Relaxed crystal structures

CsPd4Si4 (I4/m), relaxed in r2SCAN+rVV10:
{"group": "I4/m", "cell": {"a": 8.547, "c": 4.552}, "sites": [["Cs", "2a", 0, 0, 0], ["Pd", "8h", 0.1822, 0.3286, 0], ["Si", "8h", 0.1163, 0.6055, 0]]}

YZnSi (P-6m2), relaxed in r2SCAN+rVV10:
{"group": "P-6m2", "cell": {"a": 4.074, "c": 4.05}, "sites": [["Y", "1a", 0, 0, 0], ["Zn", "1d", "1/3", "2/3", 0.5], ["Si", "1f", "2/3", "1/3", 0.5]]}

YZnSi (P63/mmc), relaxed in r2SCAN+rVV10:
{"group": "P6_3/mmc", "cell": {"a": 4.068, "c": 8.104}, "sites": [["Y", "2a", 0, 0, 0], ["Zn", "2d", "1/3", "2/3", 0.75], ["Si", "2c", "1/3", "2/3", 0.25]]}

YCdSi (P-6m2), relaxed in r2SCAN:
{"group": "P-6m2", "cell": {"a": 4.335, "c": 4.096}, "sites": [["Y", "1a", 0, 0, 0], ["Cd", "1d", "1/3", "2/3", 0.5], ["Si", "1f", "2/3", "1/3", 0.5]]}

ScZnSi (P-6m2), relaxed in r2SCAN+rVV10:
{"group": "P-6m2", "cell": {"a": 3.986, "c": 3.718}, "sites": [["Sc", "1a", 0, 0, 0], ["Zn", "1d", "1/3", "2/3", 0.5], ["Si", "1f", "2/3", "1/3", 0.5]]}

LuZnSi (P-6m2), relaxed in r2SCAN+rVV10:
{"group": "P-6m2", "cell": {"a": 4.023, "c": 3.894}, "sites": [["Lu", "1a", 0, 0, 0], ["Zn", "1d", "1/3", "2/3", 0.5], ["Si", "1f", "2/3", "1/3", 0.5]]}

LuZnSi (P-6m2), relaxed in PBEsol:
{"group": "P-6m2", "cell": {"a": 4.021, "c": 3.843}, "sites": [["Lu", "1a", 0, 0, 0], ["Zn", "1d", "1/3", "2/3", 0.5], ["Si", "1f", "2/3", "1/3", 0.5]]}

Li4Zn5Si3 (P-6m2), relaxed in r2SCAN+rVV10:
{"group": "P-6m2", "cell": {"a": 8.43, "c": 2.87}, "sites": [["Li", "1a", 0, 0, 0], ["Li", "3j", 0.4997, 0.5003, 0], ["Zn", "1d", "1/3", "2/3", 0.5], ["Zn", "1f", "2/3", "1/3", 0.5], ["Zn", "3k", 0.1667, 0.8333, 0.5], ["Si", "3k", 0.8337, 0.1663, 0.5]]}

Li4Zn5Si3 (P3m1), relaxed in r2SCAN+rVV10:
{"group": "P3m1", "cell": {"a": 4.192, "c": 11.668}, "sites": [["Li", "1a", 0, 0, 0.125], ["Li", "1a", 0, 0, 0.3756], ["Li", "1a", 0, 0, 0.6253], ["Li", "1a", 0, 0, 0.871], ["Zn", "1b", "1/3", "2/3", -0.0158], ["Zn", "1c", "2/3", "1/3", 1.0311], ["Si", "1b", "1/3", "2/3", 0.2005], ["Zn", "1c", "2/3", "1/3", 0.2677], ["Si", "1c", "2/3", "1/3", 0.4865], ["Zn", "1b", "1/3", "2/3", 0.5094], ["Si", "1b", "1/3", "2/3", 0.7737], ["Zn", "1c", "2/3", "1/3", 0.7357]]}

Li4Zn5Si3 (Pmm2), relaxed in r2SCAN+rVV10:
{"group": "Pmm2", "cell": {"a": 2.8, "b": 4.267, "c": 14.612}, "sites": [["Li", "1a", 0, 0, 0.122], ["Li", "1b", 0, 0.5, 0.3698], ["Li", "1a", 0, 0, 0.6194], ["Li", "1b", 0, 0.5, 0.8715], ["Si", "1c", 0.5, 0, 0.9562], ["Si", "1d", 0.5, 0.5, 0.0367], ["Zn", "1d", 0.5, 0.5, 0.2037], ["Zn", "1c", 0.5, 0, 0.2859], ["Si", "1c", 0.5, 0, 0.4527], ["Zn", "1d", 0.5, 0.5, 0.5374], ["Zn", "1d", 0.5, 0.5, 0.7059], ["Zn", "1c", 0.5, 0, 0.7886]]}

Li4Zn5Si3 (P-6m2), relaxed in r2SCAN+rVV10:
{"group": "P-6m2", "cell": {"a": 8.334, "c": 2.846}, "sites": [["Li", "1a", 0, 0, 0], ["Li", "3j", 0.5116, 0.4884, 0], ["Zn", "1c", "1/3", "2/3", 0], ["Zn", "1f", "2/3", "1/3", 0.5], ["Zn", "3k", 0.1795, 0.8205, 0.5], ["Si", "3k", 0.8361, 0.1639, 0.5]]}

Li4Zn5Si3 (Pmm2), relaxed in r2SCAN+rVV10:
{"group": "Pmm2", "cell": {"a": 2.849, "b": 4.156, "c": 14.517}, "sites": [["Li", "1a", 0, 0, 0.168], ["Li", "1b", 0, 0.5, 0.4228], ["Li", "1a", 0, 0, 0.6533], ["Li", "1b", 0, 0.5, 0.9295], ["Si", "1c", 0.5, 0, -0.0003], ["Zn", "1d", 0.5, 0.5, 0.0871], ["Si", "1d", 0.5, 0.5, 0.2533], ["Zn", "1c", 0.5, 0, 0.3366], ["Si", "1c", 0.5, 0, 0.5024], ["Zn", "1d", 0.5, 0.5, 0.5965], ["Zn", "1b", 0, 0.5, 0.7531], ["Zn", "1c", 0.5, 0, 0.8248]]}

Li4Zn5Si3 (P-6m2), relaxed in PBEsol:
{"group": "P-6m2", "cell": {"a": 8.43, "c": 2.835}, "sites": [["Li", "1a", 0, 0, 0], ["Li", "3j", 0.5001, 0.4999, 0], ["Zn", "1d", "1/3", "2/3", 0.5], ["Zn", "1f", "2/3", "1/3", 0.5], ["Zn", "3k", 0.1666, 0.8334, 0.5], ["Si", "3k", 0.8339, 0.1661, 0.5]]}
